Relaxed crystal structures

PtAu3 (P4/mmm), relaxed in r2SCAN:
{"group": "P4/mmm", "cell": {"a": 2.895, "c": 8.072}, "sites": [["Pt", "1a", 0, 0, 0], ["Au", "1b", 0, 0, 0.5], ["Au", "2h", 0.5, 0.5, 0.2435]]}
